Relaxed structures: R-3m Ti8C5(01-12) on Pm-3m TbMg(100)

2 cells of Ti8C5(01-12) on 5 of TbMg(100), with [20-2-1] along [012]; the film is strained by −1.4% and −2.1% in the plane and +1.2% along its normal. The learned potential PET-MAD placed the film on the substrate, for up to three pairs of terminations. DFT then relaxed up to 6 Å on each side of the interface, with the rest of the substrate held and the rest of the film rigid, and the same atoms of each slab alone.

The interface (30 C, 20 Mg, 20 Tb and 48 Ti atoms), relaxed in r2SCAN+rVV10:
118
Lattice="3.7885 7.577 0 -7.577 3.7885 0 0 0 40.32" pbc="T T F"
Mg -1.895 1.894 6.772
Mg -5.683 5.682 6.772
Mg -1.895 5.682 6.772
Mg 1.894 5.682 6.772
Mg -1.895 9.471 6.772
Tb -3.791 3.788 8.726
Tb -0.002 3.788 8.726
Tb -3.791 7.577 8.726
Tb -0.002 7.577 8.726
Tb 3.786 7.577 8.726
Mg -1.893 1.894 10.642
Mg -5.681 5.682 10.642
Mg -1.893 5.682 10.642
Mg 1.896 5.682 10.642
Mg -1.893 9.471 10.642
Tb 0 0 12.523
Tb -3.788 3.789 12.523
Tb 0 3.788 12.523
Tb -3.788 7.577 12.523
Tb 0 7.577 12.523
Mg -1.894 1.894 14.417
Mg -5.683 5.683 14.417
Mg -1.894 5.683 14.417
Mg 1.894 5.683 14.417
Mg -1.894 9.471 14.417
Tb -7.553 3.813 16.262
Tb -3.756 3.785 16.29
Tb 0.031 3.838 16.282
Tb -3.795 7.599 16.283
Tb -0.019 7.602 16.336
Mg -1.839 1.881 18.06
Mg -5.655 5.658 18.086
Mg -1.907 5.745 18.091
Mg 2.026 5.813 18.171
Mg -1.973 9.549 18.22
Tb -0.008 3.98 19.922
Tb -3.544 3.752 19.973
Tb -3.824 7.358 20.03
Tb -0.031 7.572 20.079
Tb 0.014 0.466 20.2
C -6.817 5.293 22.445
Ti -1.991 5.47 22.355
C -3.885 6.319 22.365
C -1.024 7.259 22.417
C 1.783 8.116 22.391
Ti -1.107 2.413 22.615
Ti -4.916 4.451 22.645
Ti -5.796 7.156 22.585
Ti 0.858 6.275 22.677
Ti -2.893 8.196 22.708
Ti -0.088 9.093 22.664
Ti -3.949 11.008 22.793
Ti -6.746 5.385 24.647
Ti -3.934 6.299 24.609
Ti -1.031 7.255 24.643
C -1.072 2.507 24.716
C -4.851 4.403 24.722
C -5.801 7.229 24.717
Ti 1.748 8.198 24.672
Ti -2.975 3.417 24.804
Ti -0.087 4.376 24.8
C 0.837 6.291 24.751
C -2.942 8.155 24.764
Ti -4.865 9.078 24.832
C -0.108 9.125 24.765
Ti -1.965 10.051 24.84
Ti -5.816 7.284 26.838
Ti -1.087 2.574 26.904
C -2.961 3.474 26.913
Ti -4.835 4.367 26.906
C -0.119 4.409 26.914
Ti 0.844 6.246 26.908
Ti -2.972 8.246 26.917
C -4.854 9.14 26.922
Ti -0.126 9.193 26.857
C -2.012 10.1 26.925
Ti -1.999 5.326 26.98
Ti -3.898 11.005 26.979
Ti -2.949 3.515 29.018
Ti -0.162 4.458 29.018
Ti -4.843 9.197 29.018
Ti -2.056 10.141 29.018
C -1.072 2.54 29.093
C -4.859 4.426 29.097
C -2.021 5.378 29.085
C 0.824 6.321 29.097
C -2.966 8.223 29.093
C -3.916 11.061 29.085
Ti -6.776 5.348 29.16
Ti -3.878 6.311 29.159
Ti -1.093 7.243 29.16
Ti 1.804 8.205 29.159
Ti -1.067 2.516 31.235
Ti -4.879 4.481 31.243
Ti -2.042 5.443 31.212
Ti 0.804 6.375 31.243
Ti 3.64 7.337 31.212
Ti -2.961 8.199 31.235
C -6.762 5.392 31.265
C -3.919 6.339 31.264
Ti -5.8 7.243 31.277
C -1.079 7.286 31.265
C 1.764 8.233 31.264
Ti -0.118 9.138 31.277
Ti -6.736 5.452 33.331
Ti -3.977 6.372 33.329
Ti -1.054 7.346 33.331
Ti 1.706 8.267 33.329
Ti -2.999 3.448 33.371
Ti -0.079 4.423 33.37
C -5.819 7.299 33.433
Ti -4.894 9.131 33.371
C -0.137 9.193 33.433
Ti -1.973 10.106 33.37
C -1.086 2.571 33.511
C -4.859 4.428 33.502
C 0.823 6.323 33.502
C -2.98 8.253 33.511

The strained slab of R-3m Ti8C5(01-12) alone (30 C and 48 Ti atoms), relaxed in r2SCAN+rVV10:
78
Lattice="3.7885 7.577 0 -7.577 3.7885 0 0 0 25.6" pbc="T T F"
C -6.687 5.414 7.299
C -3.829 6.367 7.299
C -1.004 7.308 7.299
C 1.854 8.261 7.299
Ti -1.978 5.524 7.408
Ti 3.705 7.418 7.408
Ti -0.976 2.517 7.497
Ti -4.806 4.533 7.501
Ti 0.877 6.428 7.502
Ti -5.705 7.231 7.456
Ti -2.87 8.2 7.497
Ti -0.022 9.126 7.456
Ti -6.667 5.461 9.505
Ti -3.873 6.393 9.505
Ti -0.984 7.356 9.505
Ti 1.81 8.287 9.505
C -0.999 2.586 9.554
Ti -2.916 3.491 9.593
C -4.791 4.49 9.553
Ti -0.009 4.46 9.593
C 0.892 6.385 9.553
C -5.735 7.322 9.553
C -2.893 8.268 9.554
Ti -4.81 9.174 9.593
C -0.052 9.216 9.553
Ti -1.904 10.143 9.593
Ti -5.755 7.383 11.648
Ti -0.073 9.277 11.648
Ti -1.024 2.664 11.71
C -2.901 3.555 11.717
Ti -4.775 4.442 11.71
C -0.059 4.504 11.717
Ti 0.908 6.337 11.71
Ti -2.919 8.346 11.71
C -4.796 9.238 11.717
C -1.954 10.187 11.717
Ti -1.942 5.412 11.782
Ti -3.836 11.094 11.782
Ti -2.89 3.604 13.82
Ti -0.103 4.548 13.821
Ti -4.784 9.287 13.82
Ti -1.997 10.231 13.821
C -1.012 2.63 13.895
C -4.8 4.516 13.9
C -1.962 5.468 13.888
C 0.883 6.41 13.9
C -2.906 8.313 13.895
C -3.856 11.151 13.888
Ti -6.716 5.438 13.962
Ti -3.819 6.401 13.961
Ti -1.033 7.333 13.962
Ti 1.864 8.295 13.961
Ti -1.007 2.606 16.037
Ti -4.819 4.57 16.046
Ti -1.983 5.533 16.015
Ti 0.863 6.465 16.046
Ti 3.7 7.427 16.015
Ti -2.902 8.289 16.037
C -6.702 5.482 16.067
C -3.86 6.429 16.066
Ti -5.741 7.333 16.08
C -1.019 7.376 16.067
C 1.823 8.323 16.066
Ti -0.058 9.227 16.08
Ti -6.677 5.542 18.134
Ti -3.918 6.462 18.132
Ti -0.994 7.436 18.134
Ti 1.765 8.357 18.132
Ti -2.94 3.538 18.173
Ti -0.019 4.513 18.173
C -5.76 7.388 18.236
Ti -4.834 9.221 18.173
C -0.077 9.283 18.236
Ti -1.914 10.195 18.173
C -1.026 2.66 18.313
C -4.8 4.518 18.305
C 0.883 6.412 18.305
C -2.921 8.343 18.313

The interface (30 C, 20 Mg, 20 Tb and 48 Ti atoms), relaxed in r2SCAN+rVV10:
118
Lattice="3.7885 7.577 0 -7.577 3.7885 0 0 0 40.32" pbc="T T F"
Mg -1.895 1.894 6.787
Mg -5.683 5.682 6.787
Mg -1.895 5.682 6.787
Mg 1.894 5.682 6.787
Mg -1.895 9.471 6.787
Tb -3.791 3.788 8.74
Tb -0.002 3.788 8.74
Tb -3.791 7.577 8.74
Tb -0.002 7.577 8.74
Tb 3.786 7.577 8.74
Mg -1.893 1.894 10.656
Mg -5.681 5.682 10.656
Mg -1.893 5.682 10.656
Mg 1.896 5.682 10.656
Mg -1.893 9.471 10.656
Tb 0 0 12.537
Tb -3.788 3.789 12.537
Tb 0 3.788 12.537
Tb -3.788 7.577 12.537
Tb 0 7.577 12.537
Mg -1.894 1.894 14.431
Mg -5.683 5.683 14.431
Mg -1.894 5.683 14.431
Mg 1.894 5.683 14.431
Mg -1.894 9.471 14.431
Tb -3.816 3.744 16.294
Tb -7.53 3.84 16.298
Tb 0.029 7.537 16.334
Tb -3.786 7.571 16.252
Tb -0.009 3.821 16.363
Mg -1.874 1.885 18.095
Mg -1.977 9.385 18.143
Mg -2.053 5.688 18.214
Mg 2.047 5.656 18.155
Mg -5.528 5.776 18.262
Tb -3.82 3.358 20.046
Tb 0.137 7.475 19.962
Tb -0.011 0.264 20.053
Tb -0.1 3.834 20.075
Tb -3.682 7.881 20.407
C -0.087 0.785 22.437
Ti -1.922 1.831 22.409
C -3.846 2.741 22.394
C 1.87 4.492 22.412
C -1.929 6.574 22.405
C -0.963 3.666 22.463
C -2.967 9.312 22.533
Ti 0.903 2.671 22.634
Ti -2.81 4.632 22.635
Ti -1.101 8.467 22.61
Ti -5.791 3.59 22.67
Ti -0.044 5.518 22.668
Ti 2.779 6.422 22.658
Ti -3.828 7.431 23.003
Ti -1.014 3.686 24.638
Ti -0.062 0.756 24.72
Ti -3.848 2.761 24.711
C -5.748 3.65 24.739
C -2.882 4.605 24.718
C -0.056 5.548 24.737
C 2.768 6.499 24.743
Ti -2.92 9.39 24.701
Ti 1.802 4.645 24.773
Ti -4.787 5.481 24.828
Ti -1.906 6.448 24.771
Ti 0.905 7.409 24.796
Ti -5.73 3.704 26.839
Ti -2.93 4.631 26.831
Ti -0.045 5.605 26.848
Ti 2.737 6.541 26.843
C -0.066 0.836 26.902
C -3.849 2.723 26.896
C 1.831 4.622 26.911
C -4.8 5.565 26.927
C -1.955 6.514 26.914
C 0.883 7.468 26.919
Ti -1.974 1.753 26.992
Ti 0.911 2.711 26.994
Ti -3.869 7.426 26.976
Ti -0.976 8.398 26.993
Ti -4.822 5.641 29.027
Ti 0.861 7.535 29.027
Ti -0.085 0.901 29.099
C -1.965 1.8 29.091
Ti -3.844 2.705 29.09
C 0.878 2.747 29.09
Ti 1.839 4.6 29.09
Ti -1.979 6.583 29.099
C -3.859 7.483 29.091
C -1.016 8.43 29.09
Ti -1.001 3.647 29.167
Ti -2.896 9.329 29.167
Ti -1.951 1.846 31.199
Ti 0.837 2.776 31.198
Ti -3.846 7.529 31.199
Ti -1.058 8.459 31.198
C -0.07 0.852 31.258
C -3.867 2.771 31.263
Ti -5.774 3.676 31.286
C -1.021 3.706 31.281
Ti -2.883 4.638 31.285
C 1.816 4.665 31.263
Ti -0.091 5.57 31.286
C -1.964 6.535 31.258
Ti 2.8 6.532 31.285
C -2.915 9.388 31.281
Ti -0.058 0.813 33.302
Ti -3.882 2.819 33.308
Ti 1.8 4.714 33.308
Ti -1.953 6.496 33.302
Ti -1.047 3.784 33.37
Ti -4.786 5.527 33.407
Ti 0.897 7.421 33.407
Ti -2.941 9.466 33.37
C -5.757 3.716 33.524
C -2.925 4.661 33.524
C -0.074 5.61 33.524
C 2.758 6.556 33.524

The strained slab of R-3m Ti8C5(01-12) alone (30 C and 48 Ti atoms), relaxed in r2SCAN+rVV10:
78
Lattice="3.7885 7.577 0 -7.577 3.7885 0 0 0 25.6" pbc="T T F"
C -0.037 0.801 7.281
C -3.808 2.64 7.29
C -0.976 3.618 7.312
C 1.875 4.534 7.289
C -1.932 6.484 7.281
C -2.871 9.301 7.312
Ti -1.895 1.78 7.374
Ti 0.861 2.699 7.375
Ti -5.737 3.57 7.449
Ti -2.822 4.541 7.449
Ti -0.054 5.464 7.449
Ti 2.861 6.436 7.449
Ti -3.789 7.463 7.375
Ti -1.034 8.382 7.375
Ti -0.015 0.734 9.532
Ti -3.836 2.725 9.54
C -5.715 3.628 9.518
Ti -0.992 3.666 9.486
C -2.874 4.575 9.518
Ti 1.847 4.619 9.54
C -0.032 5.522 9.518
Ti -1.909 6.417 9.532
C 2.809 6.469 9.518
Ti -2.887 9.349 9.486
Ti -4.751 5.472 9.573
Ti 0.932 7.366 9.572
Ti -5.705 3.683 11.625
Ti -2.915 4.613 11.625
Ti -0.022 5.577 11.625
Ti 2.768 6.507 11.625
C -0.039 0.806 11.701
C -3.828 2.701 11.701
C 1.855 4.595 11.701
C -4.776 5.547 11.706
C -1.933 6.489 11.701
C 0.906 7.441 11.706
Ti -1.95 1.722 11.78
Ti 0.94 2.686 11.78
Ti -3.844 7.405 11.78
Ti -0.955 8.368 11.78
Ti -4.798 5.614 13.816
Ti 0.884 7.508 13.816
Ti -0.061 0.873 13.888
C -1.941 1.773 13.88
Ti -3.82 2.678 13.879
C 0.902 2.72 13.879
Ti 1.862 4.572 13.879
Ti -1.955 6.556 13.888
C -3.835 7.456 13.88
C -0.993 8.403 13.879
Ti -0.978 3.62 13.956
Ti -2.872 9.302 13.956
C -0.046 0.825 16.047
Ti -1.928 1.819 15.988
Ti 0.86 2.749 15.987
C -1.941 6.507 16.047
Ti -3.822 7.502 15.988
Ti -1.034 8.431 15.987
C -3.843 2.744 16.053
Ti -5.75 3.649 16.075
C -0.997 3.678 16.071
Ti -2.859 4.61 16.074
C 1.84 4.638 16.053
Ti -0.067 5.543 16.075
Ti 2.823 6.505 16.074
C -2.891 9.361 16.071
Ti -0.034 0.786 18.091
Ti -3.859 2.792 18.098
Ti 1.824 4.686 18.098
Ti -1.929 6.468 18.091
Ti -1.023 3.756 18.159
Ti -4.762 5.5 18.197
Ti 0.921 7.394 18.197
Ti -2.918 9.439 18.159
C -5.733 3.689 18.313
C -2.901 4.634 18.313
C -0.051 5.583 18.313
C 2.782 6.528 18.313

The interface (30 C, 20 Mg, 20 Tb and 48 Ti atoms), relaxed in r2SCAN+rVV10:
118
Lattice="3.7885 7.577 0 -7.577 3.7885 0 0 0 40.32" pbc="T T F"
Tb -0.003 0.002 7.132
Tb -3.791 3.79 7.132
Tb -0.003 3.79 7.132
Tb -3.791 7.579 7.132
Tb -0.003 7.579 7.132
Mg -1.895 1.897 8.971
Mg -5.683 5.685 8.971
Mg -1.895 5.685 8.971
Mg 1.894 5.685 8.971
Mg -1.895 9.474 8.971
Tb -0.004 0.003 10.874
Tb -3.792 3.791 10.874
Tb -0.004 3.791 10.874
Tb -3.792 7.58 10.874
Tb -0.004 7.58 10.874
Mg -1.894 1.894 12.775
Mg -5.683 5.683 12.775
Mg -1.894 5.683 12.775
Mg 1.894 5.683 12.775
Mg -1.894 9.471 12.775
Tb 0 0 14.669
Tb -3.788 3.789 14.669
Tb 0 3.788 14.669
Tb -3.788 7.577 14.669
Tb 0 7.577 14.669
Mg -5.714 5.677 16.633
Mg -1.888 1.49 16.732
Mg 1.958 5.743 16.681
Mg -1.934 9.351 16.683
Mg -1.912 6.155 16.799
Tb -0.172 3.834 17.873
Tb -3.64 3.823 17.97
Tb -3.802 10.977 18.824
Tb -0.149 8.087 19.436
Tb -3.331 7.651 19.517
Mg -5.966 6.103 20
Mg -1.343 2.04 20.073
Mg 1.214 5.403 20.108
Mg -1.915 4.876 20.246
Mg -4.95 3.426 20.489
C -2.998 7.372 22.084
Ti 1.741 7.51 22.149
C -0.136 8.397 22.085
C -1.1 1.748 22.241
C -5.828 6.421 22.238
Ti -0.098 3.571 22.326
Ti -3.971 5.576 22.267
Ti -1.06 6.541 22.334
Ti -2.075 9.207 22.316
Ti -2.951 2.653 22.387
Ti -6.834 4.593 22.39
Ti -4.852 8.284 22.38
Ti -2.962 7.437 24.345
Ti -0.176 8.381 24.326
Ti -1.081 1.775 24.403
Ti -5.865 6.478 24.395
C -1.083 6.475 24.43
C -2.041 9.304 24.437
C -2.986 2.671 24.463
Ti -4.903 3.584 24.522
C -0.14 3.631 24.458
C -6.793 4.574 24.466
Ti -2.002 4.562 24.525
Ti 0.795 5.494 24.524
C -4.873 8.338 24.465
Ti -3.912 10.228 24.534
Ti -2.057 9.358 26.549
Ti -3.013 2.75 26.627
C -4.889 3.639 26.628
Ti -0.167 3.691 26.566
Ti -6.763 4.529 26.628
C -2.049 4.599 26.629
C 0.795 5.542 26.629
Ti -1.079 6.437 26.615
Ti -4.905 8.427 26.629
C -3.94 10.269 26.632
Ti -3.93 5.5 26.696
Ti 1.752 7.396 26.699
Ti -4.877 3.693 28.732
Ti -2.09 4.637 28.733
Ti 0.806 5.588 28.732
Ti -3.984 10.32 28.733
C -3 2.719 28.807
C -6.787 4.605 28.812
C -3.949 5.557 28.799
C -1.104 6.499 28.812
C 1.733 7.451 28.799
C -4.894 8.402 28.807
Ti -1.127 1.739 28.874
Ti -5.806 6.49 28.873
Ti -3.021 7.421 28.874
Ti -0.123 8.384 28.873
Ti -2.995 2.695 30.949
Ti -3.97 5.622 30.927
Ti 1.713 7.516 30.927
Ti -4.889 8.378 30.949
C -1.113 1.782 30.979
Ti -0.151 3.634 30.992
Ti -6.807 4.659 30.957
C -5.847 6.518 30.978
Ti -1.124 6.553 30.957
C -3.007 7.465 30.979
C -0.164 8.412 30.978
Ti -2.046 9.316 30.992
Ti -1.087 1.842 33.045
Ti -5.905 6.551 33.044
Ti -2.982 7.525 33.045
Ti -0.223 8.445 33.044
Ti -4.927 3.627 33.085
C -0.17 3.689 33.148
Ti -2.007 4.602 33.085
Ti 0.755 5.521 33.085
C -2.064 9.372 33.148
Ti -3.901 10.284 33.085
C -3.014 2.749 33.225
C -6.787 4.607 33.216
C -1.105 6.501 33.216
C -4.908 8.432 33.225
